Relaxed surfaces of Mn2Ni4Al3 (I4/mmm)

Miller indices refer to the conventional cell with roughly a = 2.9 Å, c = 26.5 Å. A slab's termination, or an adsorbate's site, needn't be the most stable one. Unless it was free, the lattice is the bulk crystal's, which may come from another functional.

A (001) slab (3 Al, 2 Mn and 4 Ni atoms), relaxed in r2SCAN:
9
Lattice="2.8392 0 0 0 2.8392 0 0 0 26.0989" pbc="T T F"
Mn 0 0 7.189
Ni 1.42 1.42 8.683
Al 0 0 10.159
Ni 1.42 1.42 11.601
Al 0 0 13.05
Ni 1.42 1.42 14.498
Al 0 0 15.939
Ni 1.42 1.42 17.416
Mn 0 0 18.91

A (109) slab (18 Al, 12 Mn and 24 Ni atoms), relaxed in r2SCAN:
54
Lattice="2.8392 0 0 -1.4196 18.6872 0 0 0 24.9211" pbc="T T F"
Mn 1.42 15.631 6.744
Mn 0 18.15 7.098
Ni 0 13.598 7.203
Al 1.42 11.54 7.271
Al 1.42 3.55 7.392
Ni 0 1.532 7.463
Al 1.42 7.525 7.469
Ni 0 9.534 7.585
Ni 0 5.537 7.698
Mn 0 15.974 9.009
Mn 1.42 13.765 9.158
Ni 1.42 18.065 9.232
Al 1.42 1.421 9.371
Ni 0 11.664 9.353
Ni 0 3.466 9.539
Al 1.42 9.592 9.517
Al 1.42 5.491 9.613
Ni 0 7.535 9.638
Ni 1.42 15.864 11.13
Mn 0 13.743 11.286
Al 0 17.885 11.25
Ni 0 1.273 11.377
Mn 1.42 11.604 11.41
Al 1.42 3.312 11.533
Ni 0 9.492 11.533
Ni 0 5.373 11.634
Al 1.42 7.427 11.703
Al 0 15.635 13.218
Ni 1.42 17.689 13.288
Al 1.42 1.063 13.389
Ni 1.42 13.57 13.388
Ni 0 3.101 13.545
Mn 0 11.458 13.51
Mn 1.42 9.319 13.634
Al 1.42 5.176 13.672
Ni 0 7.198 13.791
Ni 1.42 15.526 15.282
Al 0 17.57 15.309
Ni 0 0.908 15.383
Al 0 13.469 15.404
Al 1.42 2.952 15.551
Ni 1.42 11.397 15.567
Ni 0 4.996 15.69
Mn 0 9.296 15.762
Mn 1.42 7.087 15.912
Ni 1.42 17.524 17.224
Ni 1.42 13.527 17.336
Al 1.42 0.824 17.53
Ni 0 2.842 17.459
Al 0 15.536 17.452
Al 0 11.521 17.649
Ni 1.42 9.463 17.718
Mn 1.42 4.911 17.823
Mn 0 7.43 18.176

A (107) slab (15 Al, 10 Mn and 20 Ni atoms), relaxed in r2SCAN:
45
Lattice="2.8392 0 0 -1.4196 16.8737 0 0 0 25.6766" pbc="T T F"
Mn 0 4.803 6.754
Ni 1.42 2.894 7.404
Al 0 0.896 7.707
Ni 0 15.859 8.297
Al 1.42 13.864 8.409
Al 1.42 9.901 8.73
Ni 0 11.909 8.825
Mn 1.42 5.804 8.872
Ni 0 7.891 8.974
Mn 0 3.485 9.298
Ni 1.42 1.388 9.742
Al 1.42 16.204 10.194
Ni 0 14.151 10.557
Al 1.42 12.092 10.733
Ni 0 10.018 10.847
Al 1.42 7.944 10.904
Ni 0 5.872 11.011
Mn 1.42 3.786 11.405
Mn 0 1.63 11.782
Ni 0 16.4 12.199
Al 1.42 14.351 12.589
Al 1.42 10.185 12.837
Ni 0 12.268 12.753
Ni 0 8.101 12.921
Al 1.42 6.018 13.086
Ni 0 3.97 13.476
Mn 1.42 1.866 13.893
Mn 1.42 16.583 14.27
Ni 0 14.498 14.663
Ni 0 10.352 14.827
Al 1.42 12.426 14.771
Al 1.42 8.278 14.941
Ni 0 6.219 15.118
Al 1.42 4.166 15.48
Ni 0 2.108 15.933
Mn 1.42 0.011 16.377
Ni 0 12.479 16.7
Ni 0 8.46 16.849
Mn 1.42 14.566 16.803
Al 1.42 10.468 16.944
Al 1.42 6.505 17.265
Ni 0 4.51 17.378
Al 1.42 2.6 17.968
Ni 0 0.602 18.27
Mn 0 15.567 18.92
